Relaxed structures: I-42d CuGaS2(101) on P31c Ge3N4(10-10)

3 cells of CuGaS2(101) on 2 of Ge3N4(10-10), with [13-1] along [1-213]; the film is strained by +3.1% and +1.2% in the plane and −2.1% along its normal. The learned potential PET-MAD placed the film on the substrate, for up to three pairs of terminations. DFT then relaxed up to 6 Å on each side of the interface, with the rest of the substrate held and the rest of the film rigid, and the same atoms of each slab alone.

The interface (30 Cu, 30 Ga, 72 Ge, 96 N and 60 S atoms), relaxed in r2SCAN+rVV10:
288
Lattice="5.9356 8.2073 0 -5.9356 8.2073 0 0 0 57.6" pbc="T T F"
Ge -0.078 0.799 6.888
Ge -0.078 9.007 6.888
N -4.222 9.271 7.034
N 1.714 9.271 7.034
N 2.252 4.078 7.243
N 2.252 12.286 7.243
N 0.108 7.285 7.47
N -1.425 9.942 7.519
N 4.511 9.942 7.519
N 0.108 15.492 7.47
Ge -3.189 10.674 7.583
Ge 2.747 10.674 7.583
N -2.79 6.63 7.86
N 3.145 6.63 7.86
Ge -4.122 7.738 8.13
Ge 1.814 7.738 8.13
Ge -3.124 4.948 8.706
Ge 2.812 4.948 8.706
Ge -1.187 6.827 8.693
Ge 4.748 6.827 8.693
N -1.338 5.161 9.418
Ge -1.251 9.905 9.431
Ge 4.685 9.905 9.431
N -1.338 13.368 9.418
N -2.868 10.736 9.533
N 3.068 10.736 9.533
N 0.208 2.604 9.94
N -4.238 8.212 9.905
N -1.21 8.18 9.939
N 1.698 8.212 9.905
N 4.726 8.18 9.939
N 0.208 10.812 9.94
N 1.564 5.278 10.082
N 1.564 13.486 10.082
Ge -0.026 4.372 10.419
Ge -0.026 12.579 10.419
Ge -4.208 9.935 10.485
Ge 1.727 9.935 10.485
Ge -4.184 6.816 11.067
Ge 1.751 6.816 11.067
Ge -1.205 7.851 11.712
Ge 4.731 7.851 11.712
N -2.708 6.915 12.146
N 0.26 6.886 12.129
N 3.227 6.915 12.146
N 0.26 15.093 12.129
N -0.373 4.104 12.243
N -0.373 12.311 12.243
N -4.32 9.984 12.315
N 1.616 9.984 12.315
N -1.352 9.433 12.633
N 4.583 9.433 12.633
Ge -0.001 2.436 12.923
Ge -0.001 10.643 12.923
Ge -0.001 5.526 13.347
Ge -0.001 13.734 13.347
Ge -2.968 9.63 13.508
Ge 2.967 9.63 13.508
Ge -2.968 6.54 13.932
Ge 2.967 6.54 13.932
N 1.616 5.329 14.222
N 1.616 13.537 14.222
N -1.352 5.88 14.54
N -1.352 14.088 14.54
N -3.34 8.207 14.612
N 2.595 8.207 14.612
N 0.26 2.811 14.71
N -2.708 10.99 14.726
N 0.26 11.019 14.71
N 3.227 10.99 14.726
Ge 1.762 3.767 15.181
Ge 1.762 11.975 15.181
Ge -1.206 2.712 15.79
Ge -1.206 10.92 15.79
Ge -1.206 5.831 16.372
Ge -2.968 8.452 16.396
Ge 2.967 8.452 16.396
Ge -1.206 14.039 16.372
N -1.352 9.309 16.663
N 4.583 9.309 16.663
N -1.201 4.104 16.981
N 1.767 4.104 16.981
N -2.708 6.717 16.965
N 0.26 6.717 16.998
N 3.227 6.717 16.965
N -1.201 12.311 16.981
N 1.767 12.311 16.981
N 0.26 14.925 16.998
N -4.32 9.309 17.299
N 1.616 9.309 17.299
Ge -0.001 0.245 17.567
Ge -4.173 5.832 17.591
Ge 1.762 5.832 17.591
Ge -0.001 8.452 17.567
Ge 1.762 2.712 18.173
Ge 1.762 10.92 18.173
Ge -1.206 3.767 18.782
Ge -1.206 11.975 18.782
N 0.26 2.782 19.237
N 0.26 10.99 19.237
N -2.708 11.019 19.253
N 3.227 11.019 19.253
N 1.616 5.88 19.423
N -0.373 8.207 19.351
N 5.563 8.207 19.351
N 1.616 14.088 19.423
N -1.352 5.329 19.741
N -1.352 13.537 19.741
Ge -0.001 6.54 20.031
Ge -0.001 14.747 20.031
Ge -0.001 1.423 20.455
Ge -0.001 9.63 20.455
Ge -2.968 5.526 20.616
Ge 2.967 5.526 20.616
Ge -2.968 10.643 21.04
Ge 2.967 10.643 21.04
N -4.32 9.433 21.33
N 1.616 9.433 21.33
N -1.352 9.984 21.648
N 4.583 9.984 21.648
N 2.595 4.104 21.72
N 2.595 12.311 21.72
N -2.708 6.886 21.834
N 0.26 6.915 21.817
N 3.227 6.886 21.834
N 0.26 15.122 21.817
Ge -4.178 7.868 22.305
Ge 1.758 7.86 22.289
Ge -1.201 6.796 22.869
Ge 4.731 6.84 22.903
Ge -1.211 1.788 23.481
Ge -2.966 4.375 23.523
Ge 2.958 4.397 23.524
Ge -1.234 9.979 23.469
N -1.357 5.259 23.898
N -1.367 13.474 23.856
N -1.181 8.221 23.966
N -2.758 10.843 24.023
N 0.242 10.911 23.976
N 0.239 2.721 24.103
N -4.205 8.207 24.105
N 1.726 8.197 24.072
N 4.765 8.259 24.053
N 3.2 10.838 24.064
N 1.638 13.435 24.47
N 1.68 5.266 24.555
Ge -4.231 9.966 24.631
Ge 1.68 9.953 24.572
Ge 0.004 12.578 24.736
Ge 0.036 4.416 24.823
Ge -4.207 6.821 25.379
Ge 1.799 6.92 25.436
Ge -1.142 7.846 25.72
Ge 4.828 7.958 25.864
N 0.217 6.896 26.396
N -1.389 9.508 26.429
N 1.504 9.949 26.384
N 0.199 15.069 26.415
N -2.767 7.227 26.463
N 3.138 7.572 26.532
N -4.323 9.959 26.485
N -0.305 12.27 26.511
N -0.241 4.124 26.655
N 4.738 9.557 26.764
Ge -0.07 10.588 27.13
Ge -2.979 8.983 27.157
Ge 0.131 2.462 27.313
Ge 2.974 9.359 27.261
Ga -0.385 5.649 27.666
Ga -0.433 13.729 27.653
S 3.278 5.401 28.469
S 3.021 10.835 28.923
S -2.725 8.868 29.301
Ga -0.454 9.843 29.397
S 0.669 2.801 29.567
S 0.891 13.686 29.595
S -1.236 5.559 29.821
S 0.988 8.143 29.793
Ga -3.217 6.717 29.937
Ga 2.741 3.927 30.015
Ga 2.802 9.326 30.515
S 4.522 7.965 30.86
S -1.423 11.019 31.105
Cu 0.316 1.144 31.16
Cu 0.261 6.587 31.244
Cu 0.412 12.358 31.35
S 2.017 5.259 31.913
S -3.841 7.956 31.951
S 2.001 10.808 32.121
Cu 3.772 6.66 32.495
Cu -2.133 9.376 32.573
Cu -2.171 3.599 33.031
S -0.256 2.499 33.083
S -0.35 7.972 33.09
S -0.346 13.561 33.182
Ga 1.45 3.95 33.681
Ga -4.504 6.686 33.699
Ga 1.386 9.362 33.747
S -2.723 5.312 34.306
S 3.213 8.048 34.306
S -2.723 10.784 34.306
Ga -0.93 6.651 34.874
Ga 5.006 9.386 34.874
Ga -0.93 12.122 34.874
S 0.848 5.3 35.472
S -5.087 8.035 35.472
S 0.848 10.771 35.472
Cu 2.643 6.633 36.035
Cu -3.293 9.368 36.035
Cu 2.643 12.104 36.035
S -1.509 2.556 36.619
S -1.509 8.028 36.619
S -1.509 13.499 36.619
Cu 0.267 3.899 37.21
Cu 0.267 9.37 37.21
Cu 0.267 14.842 37.21
S 2.068 8.041 37.769
S -3.868 10.777 37.769
S 2.068 13.512 37.769
Ga -2.085 6.65 38.365
Ga 3.851 9.386 38.365
Ga -2.085 12.122 38.365
S -0.294 5.312 38.938
S 5.641 8.048 38.938
S -0.294 10.784 38.938
Ga 1.499 6.651 39.506
Ga -4.437 9.386 39.506
Ga 1.499 12.122 39.506
S 3.277 5.299 40.105
S -2.659 8.035 40.105
S 3.277 10.771 40.105
Cu -0.864 3.897 40.668
Cu -0.864 9.368 40.668
Cu -0.864 14.84 40.668
S 0.919 2.556 41.252
S 0.919 8.028 41.252
S 0.919 13.499 41.252
Cu 2.695 3.899 41.843
Cu -3.24 6.634 41.843
Cu 2.695 9.37 41.843
S -1.439 5.305 42.402
S 4.496 8.041 42.402
S -1.439 10.777 42.402
Ga 0.344 1.179 42.998
Ga 0.344 6.65 42.998
Ga 0.343 12.122 42.998
S 2.134 5.312 43.571
S -3.801 8.048 43.571
S 2.134 10.784 43.571
Ga -2.009 3.915 44.139
Ga 3.927 6.651 44.139
Ga -2.009 9.386 44.139
S -0.231 2.564 44.737
S -0.231 8.035 44.737
S -0.231 13.507 44.737
Cu 1.564 3.897 45.301
Cu -4.372 6.633 45.301
Cu 1.564 9.368 45.301
S -2.588 5.292 45.884
S 3.347 8.028 45.884
S -2.588 10.763 45.884
Cu -0.838 1.182 46.502
Cu -0.838 6.654 46.502
Cu -0.838 12.125 46.502
S 0.952 5.3 47.013
S -4.984 8.036 47.013
S 0.952 10.771 47.013
Ga 2.711 6.654 47.614
Ga -3.225 9.389 47.614
Ga 2.711 12.125 47.614
S -1.412 2.624 48.199
S -1.412 8.096 48.199
S -1.412 13.567 48.199
Ga 0.353 4.011 48.856
Ga 0.353 9.482 48.856
Ga 0.353 14.954 48.856
S -3.712 5.408 49.32
S 2.223 8.144 49.32
S -3.712 10.88 49.32
Cu -1.59 6.35 49.566
Cu 4.346 9.085 49.566
Cu -1.59 11.821 49.566
Cu 1.03 6.614 50.217
Cu -4.906 9.35 50.217
Cu 1.03 12.086 50.217
S -0.261 5.023 50.758
S -0.261 10.495 50.758
S -0.261 15.966 50.758

The strained slab of I-42d CuGaS2(101) alone (30 Cu, 30 Ga and 60 S atoms), relaxed in r2SCAN+rVV10:
120
Lattice="5.9356 8.2073 0 -5.9356 8.2073 0 0 0 35.84" pbc="T T F"
S 3.233 5.302 6.805
S -2.703 8.038 6.806
S 3.233 10.774 6.807
S 0.876 2.555 7.821
S 0.875 8.027 7.821
S 0.875 13.499 7.821
Ga -1.11 3.551 7.933
Ga -1.11 9.022 7.933
Ga -1.111 14.494 7.932
Ga 2.568 3.938 8.447
Ga -3.368 6.674 8.447
Ga 2.568 9.409 8.447
S -1.505 5.39 9.142
S 4.43 8.126 9.142
S -1.506 10.861 9.142
Cu 0.335 1.234 9.624
Cu 0.335 6.705 9.624
Cu 0.335 12.177 9.624
S 2.046 5.285 10.259
S -3.89 8.021 10.258
S 2.046 10.757 10.258
Cu -2.108 3.92 10.803
Cu 3.828 6.655 10.803
Cu -2.108 9.391 10.803
S -0.318 2.568 11.406
S -0.318 8.04 11.406
S -0.318 13.511 11.406
Ga 1.45 3.925 11.999
Ga -4.486 6.661 11.999
Ga 1.45 9.397 11.999
S -2.709 5.308 12.573
S 3.227 8.044 12.573
S -2.709 10.78 12.573
Ga -0.916 6.646 13.142
Ga 5.02 9.382 13.142
Ga -0.916 12.118 13.142
S 0.862 5.295 13.74
S -5.073 8.031 13.74
S 0.862 10.767 13.74
Cu 2.657 6.628 14.303
Cu -3.279 9.364 14.303
Cu 2.657 12.1 14.303
S -1.495 2.552 14.887
S -1.495 8.023 14.887
S -1.495 13.495 14.887
Cu 0.281 3.894 15.478
Cu 0.281 9.366 15.478
Cu 0.281 14.837 15.478
S 2.082 8.036 16.037
S -3.854 10.772 16.037
S 2.082 13.508 16.037
Ga -2.071 6.646 16.633
Ga 3.865 9.382 16.633
Ga -2.071 12.118 16.633
S -0.28 5.308 17.206
S 5.655 8.044 17.206
S -0.28 10.78 17.206
Ga 1.513 6.646 17.774
Ga -4.423 9.382 17.774
Ga 1.513 12.118 17.774
S 3.291 5.295 18.372
S -2.645 8.031 18.372
S 3.291 10.767 18.372
Cu -0.85 3.892 18.936
Cu -0.85 9.364 18.936
Cu -0.85 14.836 18.936
S 0.933 2.552 19.52
S 0.933 8.023 19.52
S 0.933 13.495 19.52
Cu 2.709 3.894 20.111
Cu -3.226 6.63 20.111
Cu 2.709 9.366 20.111
S -1.425 5.301 20.669
S 4.51 8.036 20.669
S -1.425 10.772 20.669
Ga 0.357 1.175 21.266
Ga 0.357 6.646 21.266
Ga 0.357 12.118 21.266
S 2.148 5.308 21.839
S -3.788 8.044 21.839
S 2.148 10.78 21.839
Ga -1.995 3.91 22.407
Ga 3.941 6.646 22.407
Ga -1.995 9.382 22.407
S -0.217 2.559 23.005
S -0.217 8.031 23.005
S -0.217 13.502 23.005
Cu 1.578 3.892 23.568
Cu -4.358 6.628 23.568
Cu 1.578 9.364 23.568
S -2.574 5.287 24.152
S 3.361 8.023 24.152
S -2.574 10.759 24.152
Cu -0.824 1.178 24.77
Cu -0.824 6.649 24.77
Cu -0.825 12.121 24.77
S 0.966 5.295 25.281
S -4.97 8.031 25.281
S 0.966 10.767 25.281
Ga 2.725 6.649 25.882
Ga -3.211 9.385 25.882
Ga 2.725 12.121 25.882
S -1.398 2.62 26.467
S -1.398 8.091 26.467
S -1.398 13.563 26.467
Ga 0.367 4.006 27.124
Ga 0.367 9.478 27.124
Ga 0.367 14.95 27.124
S -3.698 5.404 27.588
S 2.237 8.14 27.588
S -3.698 10.876 27.588
Cu -1.576 6.345 27.834
Cu 4.36 9.081 27.834
Cu -1.576 11.817 27.834
Cu 1.044 6.61 28.485
Cu -4.892 9.345 28.485
Cu 1.044 12.081 28.485
S -0.247 5.019 29.026
S -0.248 10.491 29.026
S -0.248 15.962 29.026

The interface (30 Cu, 30 Ga, 72 Ge, 96 N and 60 S atoms), relaxed in r2SCAN+rVV10:
288
Lattice="5.9356 8.2073 0 -5.9356 8.2073 0 0 0 57.6" pbc="T T F"
Ge -0.078 0.799 6.742
Ge -0.078 9.007 6.742
N -4.222 9.271 6.888
N 1.714 9.271 6.888
N 2.252 4.078 7.097
N 2.252 12.286 7.097
N 0.108 7.285 7.323
N 0.108 15.492 7.323
N -1.425 9.942 7.372
N 4.511 9.942 7.372
Ge -3.189 10.674 7.436
Ge 2.747 10.674 7.436
N -2.79 6.63 7.714
N 3.145 6.63 7.714
Ge -4.122 7.738 7.983
Ge 1.814 7.738 7.983
Ge -1.187 6.827 8.546
Ge 4.748 6.827 8.546
Ge -3.124 4.948 8.559
Ge 2.812 4.948 8.559
N -1.338 5.161 9.271
Ge -1.251 9.905 9.285
Ge 4.685 9.905 9.285
N -1.338 13.368 9.271
N -2.868 10.736 9.386
N 3.068 10.736 9.386
N 0.208 2.604 9.793
N -4.238 8.212 9.758
N -1.21 8.18 9.793
N 1.698 8.212 9.758
N 4.726 8.18 9.793
N 0.208 10.812 9.793
N 1.564 5.278 9.935
N 1.564 13.486 9.935
Ge -0.026 4.372 10.272
Ge -4.208 9.935 10.338
Ge 1.727 9.935 10.338
Ge -0.026 12.579 10.272
Ge -4.184 6.816 10.921
Ge 1.751 6.816 10.921
Ge -1.205 7.851 11.565
Ge 4.731 7.851 11.565
N -2.708 6.915 11.999
N 0.26 6.886 11.982
N 3.227 6.915 11.999
N 0.26 15.093 11.982
N -0.373 4.104 12.096
N -0.373 12.311 12.096
N -4.32 9.984 12.168
N 1.616 9.984 12.168
N -1.352 9.433 12.486
N 4.583 9.433 12.486
Ge -0.001 2.436 12.776
Ge -0.001 10.643 12.776
Ge -0.001 5.526 13.2
Ge -0.001 13.734 13.2
Ge -2.968 9.63 13.361
Ge 2.967 9.63 13.361
Ge -2.968 6.54 13.786
Ge 2.967 6.54 13.786
N 1.616 5.329 14.075
N 1.616 13.537 14.075
N -1.352 5.88 14.393
N -1.352 14.088 14.393
N -3.34 8.207 14.465
N 2.595 8.207 14.465
N 0.26 2.811 14.563
N -2.708 10.99 14.58
N 0.26 11.019 14.563
N 3.227 10.99 14.58
Ge 1.762 3.767 15.034
Ge 1.762 11.975 15.034
Ge -1.206 2.712 15.643
Ge -1.206 10.92 15.643
Ge -1.206 5.831 16.226
Ge -2.968 8.452 16.25
Ge 2.967 8.452 16.25
Ge -1.206 14.039 16.226
N -1.352 9.309 16.517
N 4.583 9.309 16.517
N -1.201 4.104 16.835
N 1.767 4.104 16.835
N -2.708 6.717 16.818
N 3.227 6.717 16.818
N -1.201 12.311 16.835
N 1.767 12.311 16.835
N 0.26 6.717 16.851
N 0.26 14.925 16.851
N -4.32 9.309 17.153
N 1.616 9.309 17.153
Ge -0.001 0.245 17.42
Ge -4.173 5.832 17.444
Ge 1.762 5.832 17.444
Ge -0.001 8.452 17.42
Ge 1.762 2.712 18.026
Ge 1.762 10.92 18.026
Ge -1.206 3.767 18.636
Ge -1.206 11.975 18.636
N 0.26 2.782 19.09
N -2.708 11.019 19.107
N 0.26 10.99 19.09
N 3.227 11.019 19.107
N -0.373 8.207 19.204
N 5.563 8.207 19.204
N 1.616 5.88 19.276
N 1.616 14.088 19.276
N -1.352 5.329 19.594
N -1.352 13.537 19.594
Ge -0.001 6.54 19.884
Ge -0.001 14.747 19.884
Ge -0.001 1.423 20.308
Ge -0.001 9.63 20.308
Ge -2.968 5.526 20.469
Ge 2.967 5.526 20.469
Ge -2.968 10.643 20.893
Ge 2.967 10.643 20.893
N -4.32 9.433 21.183
N 1.616 9.433 21.183
N -1.352 9.984 21.501
N 4.583 9.984 21.501
N 2.595 4.104 21.573
N 2.595 12.311 21.573
N -2.708 6.886 21.687
N 0.26 6.915 21.671
N 3.227 6.886 21.687
N 0.26 15.122 21.671
Ge -4.173 7.867 22.121
Ge 1.758 7.852 22.138
Ge 4.718 6.86 22.746
Ge -1.205 6.813 22.754
Ge -1.193 1.748 23.323
Ge -1.241 9.931 23.35
Ge -2.968 4.361 23.36
Ge 2.95 4.351 23.373
N -1.398 13.467 23.627
N -1.356 5.222 23.676
N -4.18 8.209 23.892
N -1.2 8.197 23.942
N 1.741 8.152 23.931
N 4.721 8.244 23.949
N -2.74 10.818 23.945
N 3.213 10.817 23.856
N 0.25 2.65 23.956
N 0.128 10.8 24.267
N 1.672 13.416 24.311
N 1.637 5.176 24.366
Ge 1.782 9.899 24.44
Ge -4.216 9.911 24.525
Ge -0.019 4.362 24.632
Ge -0.08 12.983 24.794
Ge -4.131 6.851 25.134
Ge 1.706 6.796 25.235
Ge -1.191 7.741 25.742
Ge 4.753 7.815 25.753
N 0.13 14.782 25.889
Ge -0.144 10.607 26.239
N 0.209 6.763 26.286
N -2.842 7.22 26.34
N 1.621 9.98 26.27
N -0.489 4.018 26.37
N 3.082 7.264 26.374
N -4.422 9.741 26.352
N -0.581 12.323 26.442
N -1.335 9.333 26.759
N 4.591 9.306 26.902
Ge 0.006 2.381 26.996
Ge 2.749 8.906 27.196
Ge -3.164 8.807 27.401
Cu 0.24 13.627 27.503
Cu -0.28 5.423 27.618
Cu -0.746 9.624 28.661
S 0.768 3.322 29.006
S 1.417 8.942 29.097
S 1.514 14.201 29.064
Cu -2.974 7.729 29.496
Cu 2.732 4.178 29.761
S -1.108 6.248 29.833
S -1.183 11.413 30.017
S 4.861 8.654 30.114
Cu 3.048 9.9 30.294
Ga 0.718 7.363 30.634
Ga 0.589 12.938 30.609
Ga 0.527 1.912 30.78
S 2.454 5.964 31.161
S 2.414 11.678 31.343
S -3.564 8.85 31.373
Ga -1.683 4.806 31.675
Ga 4.232 7.329 31.829
Ga -1.718 10.107 31.851
S 0.081 8.75 32.4
S -0.023 3.373 32.456
S 0.021 14.191 32.459
Cu 1.833 4.644 32.955
Cu -4.134 7.335 32.999
Cu 1.863 10.127 32.961
S -2.32 6.05 33.535
S 3.599 8.727 33.552
S -2.331 11.501 33.572
Cu -0.579 1.897 34.151
Cu -0.579 7.369 34.151
Cu -0.578 12.84 34.151
S 1.223 6.039 34.71
S -4.713 8.775 34.71
S 1.223 11.511 34.71
Ga -2.93 4.649 35.306
Ga 3.005 7.385 35.306
Ga -2.93 10.12 35.306
S -1.14 3.311 35.879
S -1.14 8.782 35.879
S -1.14 14.254 35.879
Ga 0.653 4.649 36.447
Ga -5.282 7.385 36.447
Ga 0.653 10.12 36.447
S -3.504 6.034 37.045
S 2.431 8.769 37.045
S -3.504 11.505 37.045
Cu -1.71 7.367 37.609
Cu 4.226 10.102 37.609
Cu -1.71 12.838 37.609
S 0.073 0.554 38.193
S 0.073 6.026 38.193
S 0.073 11.498 38.193
Cu 1.85 7.369 38.783
Cu -4.086 10.104 38.783
Cu 1.85 12.84 38.783
S -2.285 3.303 39.342
S 3.651 6.039 39.342
S -2.285 8.775 39.342
Ga -0.502 4.649 39.939
Ga -0.502 10.12 39.939
Ga -0.502 15.592 39.939
S 1.289 3.311 40.512
S 1.289 8.782 40.512
S 1.289 14.254 40.512
Ga 3.082 4.649 41.08
Ga -2.854 7.385 41.08
Ga 3.082 10.12 41.08
S -1.076 6.034 41.678
S 4.859 8.769 41.678
S -1.076 11.505 41.678
Cu 0.719 1.895 42.241
Cu 0.718 7.367 42.241
Cu 0.718 12.838 42.241
S 2.502 6.026 42.825
S -3.434 8.762 42.825
S 2.502 11.498 42.825
Cu -1.657 4.633 43.416
Cu 4.278 7.368 43.416
Cu -1.657 10.104 43.416
S 0.144 3.303 43.975
S 0.144 8.775 43.975
S 0.144 14.246 43.975
Ga 1.926 4.649 44.571
Ga -4.009 7.385 44.571
Ga 1.926 10.12 44.571
S -2.219 6.047 45.145
S 3.717 8.782 45.145
S -2.219 11.518 45.145
Ga -0.426 1.913 45.713
Ga -0.426 7.385 45.713
Ga -0.426 12.856 45.713
S 1.335 6.032 46.307
S -4.6 8.767 46.307
S 1.335 11.503 46.307
Cu -2.804 4.617 46.909
Cu 3.131 7.353 46.909
Cu -2.804 10.089 46.909
S -1.018 3.274 47.454
S -1.018 8.745 47.454
S -1.017 14.217 47.454
Cu 0.69 4.719 48.092
Cu -5.245 7.455 48.092
Cu 0.69 10.191 48.092
S -3.418 6.106 48.559
S 2.518 8.842 48.559
S -3.418 11.578 48.559
Ga -1.557 7.383 49.257
Ga 4.379 10.119 49.257
Ga -1.557 12.855 49.257
Ga 2.12 6.996 49.771
Ga -3.815 9.732 49.771
Ga 2.12 12.468 49.771
S 0.135 0.537 49.913
S 0.135 6.009 49.913
S 0.135 11.48 49.913
S -2.22 3.285 50.898
S 3.716 6.021 50.898
S -2.22 8.757 50.898

The strained slab of I-42d CuGaS2(101) alone (30 Cu, 30 Ga and 60 S atoms), relaxed in r2SCAN+rVV10:
120
Lattice="5.9356 8.2073 0 -5.9356 8.2073 0 0 0 35.84" pbc="T T F"
S 1.248 2.986 6.821
S 1.248 8.457 6.822
S 1.248 13.929 6.821
Cu -0.05 4.587 7.306
Cu -0.051 10.058 7.306
Cu -0.051 15.529 7.305
Cu 2.575 4.32 8.016
Cu -3.361 7.056 8.016
Cu 2.575 9.791 8.016
S -1.242 6.094 8.243
S 4.694 8.829 8.242
S -1.242 11.565 8.243
Ga 0.61 1.978 8.722
Ga 0.61 7.449 8.722
Ga 0.61 12.92 8.722
S 2.37 6.053 9.371
S -3.566 8.789 9.372
S 2.37 11.524 9.371
Ga -1.746 4.612 9.958
Ga 4.19 7.348 9.958
Ga -1.745 10.084 9.958
S 0.01 3.257 10.561
S 0.01 8.729 10.562
S 0.01 14.2 10.562
Cu 1.8 4.617 11.077
Cu -4.135 7.353 11.077
Cu 1.801 10.088 11.076
S -2.378 5.984 11.69
S 3.558 8.72 11.69
S -2.377 11.456 11.69
Cu -0.615 1.855 12.274
Cu -0.615 7.327 12.274
Cu -0.615 12.798 12.274
S 1.186 5.997 12.833
S -4.749 8.733 12.833
S 1.186 11.469 12.833
Ga -2.966 4.607 13.429
Ga 2.969 7.343 13.429
Ga -2.966 10.078 13.429
S -1.176 3.269 14.002
S -1.176 8.74 14.002
S -1.176 14.212 14.002
Ga 0.617 4.607 14.57
Ga 0.617 10.079 14.57
Ga 0.617 15.55 14.57
S -3.541 5.992 15.169
S 2.395 8.727 15.169
S -3.541 11.463 15.169
Cu -1.746 7.325 15.732
Cu 4.189 10.061 15.732
Cu -1.746 12.796 15.732
S 0.037 0.512 16.316
S 0.037 5.984 16.316
S 0.037 11.456 16.316
Cu 1.813 7.327 16.907
Cu -4.122 10.062 16.907
Cu 1.814 12.798 16.907
S -2.321 3.261 17.466
S 3.614 5.997 17.466
S -2.321 8.733 17.466
Ga -0.538 4.607 18.062
Ga -0.538 10.078 18.062
Ga -0.538 15.55 18.062
S 1.252 3.269 18.635
S 1.252 8.74 18.635
S 1.252 14.212 18.635
Ga 3.045 4.607 19.203
Ga -2.89 7.343 19.203
Ga 3.045 10.079 19.203
S -1.112 5.992 19.802
S 4.823 8.727 19.802
S -1.112 11.463 19.802
Cu 0.682 1.853 20.365
Cu 0.682 7.325 20.365
Cu 0.682 12.796 20.365
S 2.465 5.984 20.948
S -3.47 8.72 20.948
S 2.465 11.456 20.948
Cu -1.694 4.591 21.54
Cu 4.242 7.327 21.54
Cu -1.694 10.062 21.54
S 0.107 3.261 22.098
S 0.107 8.733 22.098
S 0.107 14.204 22.098
Ga 1.89 4.607 22.695
Ga -4.045 7.343 22.695
Ga 1.89 10.078 22.695
S -2.255 6.005 23.268
S 3.681 8.74 23.268
S -2.255 11.476 23.268
Ga -0.462 1.871 23.836
Ga -0.462 7.343 23.836
Ga -0.462 12.814 23.836
S 1.299 5.99 24.43
S -4.637 8.725 24.43
S 1.299 11.461 24.43
Cu -2.841 4.575 25.032
Cu 3.095 7.311 25.032
Cu -2.841 10.047 25.032
S -1.054 3.232 25.577
S -1.054 8.704 25.577
S -1.054 14.175 25.577
Cu 0.654 4.677 26.216
Cu -5.282 7.413 26.216
Cu 0.654 10.149 26.216
S -3.454 6.064 26.683
S 2.482 8.8 26.683
S -3.454 11.536 26.683
Ga -1.593 7.341 27.38
Ga 4.342 10.077 27.38
Ga -1.593 12.813 27.38
Ga 2.084 6.954 27.894
Ga -3.851 9.69 27.894
Ga 2.084 12.426 27.894
S 0.098 0.495 28.037
S 0.098 5.967 28.037
S 0.098 11.439 28.037
S -2.256 3.243 29.021
S 3.68 5.979 29.021
S -2.256 8.715 29.021
